Relaxed structures from a DFT study of N on O's site next to interstitial H in SiO2 (P3221)

They can include metastable forms, forms that only their symmetry keeps from distorting, and reference structures, such as a clean host or a free molecule. Many lattices were held, and may come from another functional. Learned potentials proposed many of the starting structures, and made any amorphous part.

A supercell with the defect (1 H, 1 N, 95 O and 48 Si atoms, charge -1, net moment 1 μB), relaxed in HSE06:
145
Lattice="-12.2981 4.2602 0 -2.4596 -12.7805 0 7.3788 4.2602 10.8321" pbc="T T T"
Si -13.408 -6.278 0.003
Si -3.599 -6.269 0.013
Si -11.015 -2.043 0.014
Si -8.557 2.256 0.01
Si -1.132 -1.986 0.061
O -11.906 -6.114 0.596
O -7.005 -6.007 0.582
O -4.629 -1.752 0.64
O -4.624 -10.229 0.654
O -2.149 -6.009 0.662
O -9.559 -1.786 0.654
O -7.106 2.5 0.663
O -12.001 2.511 0.754
O -9.564 1.68 1.124
O -4.633 1.777 1.135
N -2.111 -11.096 1.223
O -4.589 -6.76 1.189
O -9.438 -6.708 1.169
O -12.016 -2.527 1.184
O -7.085 -2.481 1.157
O -2.179 -2.48 1.187
H -1.579 -11.803 1.849
Si -3.634 -10.774 1.818
Si -10.92 -6.557 1.804
Si -1.176 -6.56 1.83
Si -6.062 -6.517 1.788
Si -3.641 -2.252 1.813
Si -8.536 -2.245 1.813
Si -6.08 2.005 1.802
Si -10.986 1.892 1.861
O -11.565 0.451 2.334
O -6.615 -7.889 2.418
O -1.724 -7.945 2.433
O -4.153 -3.647 2.436
O -6.568 0.612 2.445
O -1.791 0.646 2.449
O -11.263 -7.935 2.533
O -9.014 -3.627 2.478
O -10.919 -5.362 2.906
O -3.631 -9.667 3.013
O -1.118 -5.483 3.033
O -6.022 -5.403 2.956
O -3.609 -1.15 2.99
O -8.463 -1.114 2.958
O -5.99 3.112 2.968
O 1.469 -1.491 3.189
Si -10.091 4.264 3.448
Si -2.637 -8.559 3.62
Si -7.525 -8.515 3.595
Si -9.984 -4.264 3.6
Si -5.08 -4.268 3.602
Si -0.15 -4.316 3.587
Si -7.516 0.017 3.611
Si -2.666 -0.004 3.624
O -1.051 -3.134 4.209
O -8.43 1.161 4.249
O -8.446 -7.382 4.263
O -3.543 -7.39 4.267
O -10.908 -3.119 4.257
O -6.009 -3.128 4.251
O -3.603 1.104 4.322
O 1.354 1.077 4.383
O -1.698 -0.646 4.743
O -9.089 3.693 4.701
O -4.108 3.651 4.738
O -1.681 -9.161 4.769
O -9.067 -4.894 4.769
O -4.146 -4.892 4.759
O 0.801 -4.886 4.763
O -6.585 -0.628 4.763
Si -8.573 2.344 5.35
Si -8.546 -6.269 5.42
Si -3.626 -6.268 5.416
Si 1.308 -6.266 5.418
Si -6.078 -2.008 5.412
Si -1.153 -2.021 5.374
Si -3.635 2.276 5.428
Si 1.304 2.249 5.453
O -7.096 -6.014 6.077
O -2.18 -6.009 6.072
O -9.55 -1.765 6.095
O -4.63 -1.781 6.075
O 0.262 -1.749 6.077
O -2.173 2.514 6.059
O -7.12 2.553 6.052
O 2.747 2.564 6.114
O -2.171 -2.551 6.511
O 2.747 -2.472 6.526
O -4.639 -6.764 6.571
O 0.284 -6.765 6.56
O -7.089 -2.512 6.56
O -4.653 1.843 6.6
O -7.089 6.018 6.581
O 0.297 1.829 6.652
Si -6.087 -6.516 7.231
Si -1.164 -6.518 7.214
Si -8.525 -2.26 7.238
Si -3.598 -2.298 7.203
Si 1.308 -2.248 7.191
Si -1.18 2.035 7.236
Si 3.76 2.014 7.237
Si -6.129 2.058 7.215
O -4.087 -3.691 7.847
O 0.805 -3.64 7.84
O -1.683 -7.9 7.855
O -9.03 -3.643 7.888
O 3.243 0.633 7.881
O -6.601 0.662 7.869
O -1.71 0.651 7.859
O -4.148 4.888 7.885
O -6 -5.396 8.386
O -1.073 -5.398 8.371
O 3.874 -5.402 8.393
O -3.498 -1.182 8.364
O 1.381 -1.146 8.372
O 3.872 3.109 8.421
O -6.066 3.171 8.387
O -1.144 3.155 8.399
Si -5.051 -4.255 9.017
Si -0.13 -4.253 9.001
Si -7.488 -0.003 9.044
Si -2.603 -0.017 9.021
Si 2.313 -0.011 9.028
Si -5.081 4.261 9.045
Si -0.162 4.27 9.017
Si 2.344 -8.525 9.056
O -5.958 -3.065 9.587
O -1.062 -3.11 9.648
O 1.403 -7.381 9.686
O 3.855 -3.144 9.704
O -3.565 1.076 9.706
O 1.373 1.118 9.688
O -5.966 5.41 9.738
O -1.071 5.429 9.654
O -4.156 -4.881 10.206
O 0.799 -4.875 10.161
O -6.534 -0.615 10.19
O -1.616 -0.607 10.151
O 3.25 -0.64 10.183
O -4.144 3.582 10.165
O 0.779 3.63 10.161
O 5.741 3.645 10.217
Si 1.316 -6.244 10.83
Si -1.1 -1.983 10.804
Si 1.298 2.259 10.824
